Relaxed crystal structures

Hf7ZrO16 (I-4m2), relaxed in r2SCAN:
{"group": "I-4m2", "cell": {"a": 7.16, "c": 10.412}, "sites": [["Hf", "2a", 0, 0, 0], ["Hf", "4f", 0, 0.5, 0.0005], ["Hf", "8h", 0.2501, 0.7501, 0.25], ["Zr", "2b", 0, 0, 0.5], ["O", "8i", 0.2484, 0, 0.152], ["O", "8i", 0.2504, 0, 0.9021], ["O", "8i", 0.2503, 0, 0.6521], ["O", "8i", 0.2515, 0, 0.4013]]}

Y2Ti3O9 (Pnma), relaxed in r2SCAN:
{"group": "Pnma", "cell": {"a": 16.341, "b": 7.485, "c": 5.359}, "sites": [["Y", "4c", 0.35, 0.25, 0.4871], ["Y", "4c", 0.1889, 0.25, 0.0091], ["Ti", "4a", 0, 0, 0], ["Ti", "8d", 0.153, 0.4982, 0.5046], ["O", "4c", 0.1655, 0.25, 0.5837], ["O", "4c", 0.3227, 0.25, 0.8964], ["O", "4c", 0.4917, 0.25, 0.575], ["O", "8d", 0.0715, 0.552, 0.7137], ["O", "8d", 0.1058, 0.0352, 0.1776], ["O", "8d", 0.2329, 0.5523, 0.7741]]}

Ba3Nb4O12 (P4/mmm), relaxed in r2SCAN:
{"group": "P4/mmm", "cell": {"a": 8.102, "c": 4.05}, "sites": [["Ba", "1c", 0.5, 0.5, 0], ["Ba", "2f", 0, 0.5, 0], ["Nb", "4k", 0.2435, 0.2435, 0.5], ["O", "4j", 0.2525, 0.2525, 0], ["O", "4m", 0.2567, 0, 0.5], ["O", "4o", 0.2489, 0.5, 0.5]]}

Y2Ti3O9 (Pnma), relaxed in HSEsol:
{"group": "Pnma", "cell": {"a": 16.152, "b": 7.414, "c": 5.311}, "sites": [["Y", "4c", 0.3494, 0.25, 0.4887], ["Y", "4c", 0.1876, 0.25, 0.01], ["Ti", "4a", 0, 0, 0], ["Ti", "8d", 0.1541, 0.4983, 0.5051], ["O", "4c", 0.1666, 0.25, 0.5846], ["O", "4c", 0.3221, 0.25, 0.8999], ["O", "4c", 0.4921, 0.25, 0.5733], ["O", "8d", 0.073, 0.551, 0.7173], ["O", "8d", 0.1054, 0.034, 0.1808], ["O", "8d", 0.2341, 0.5519, 0.7764]]}

Y2Ti3O9 (Pna21), no spin, relaxed in r2SCAN:
{"group": "Pna2_1", "cell": {"a": 16.37, "b": 5.263, "c": 7.63}, "sites": [["Y", "4a", 0.0167, 0.011, 0], ["Y", "4a", 0.1866, 0.4835, 0.002], ["Ti", "4a", 0.0017, 0.4966, 0.7414], ["Ti", "4a", 0.1653, 0.9962, 0.2603], ["Ti", "4a", 0.1669, 0.9947, 0.7454], ["O", "4a", 0.0086, 0.4121, 0.5041], ["O", "4a", 0.062, 0.8134, 0.2821], ["O", "4a", 0.0618, 0.8149, 0.7212], ["O", "4a", 0.0958, 0.2912, 0.1851], ["O", "4a", 0.0958, 0.2938, 0.819], ["O", "4a", 0.1545, 0.8966, 0.001], ["O", "4a", 0.1698, 0.0618, 0.5017], ["O", "4a", 0.242, 0.728, 0.285], ["O", "4a", 0.2419, 0.7278, 0.7178]]}
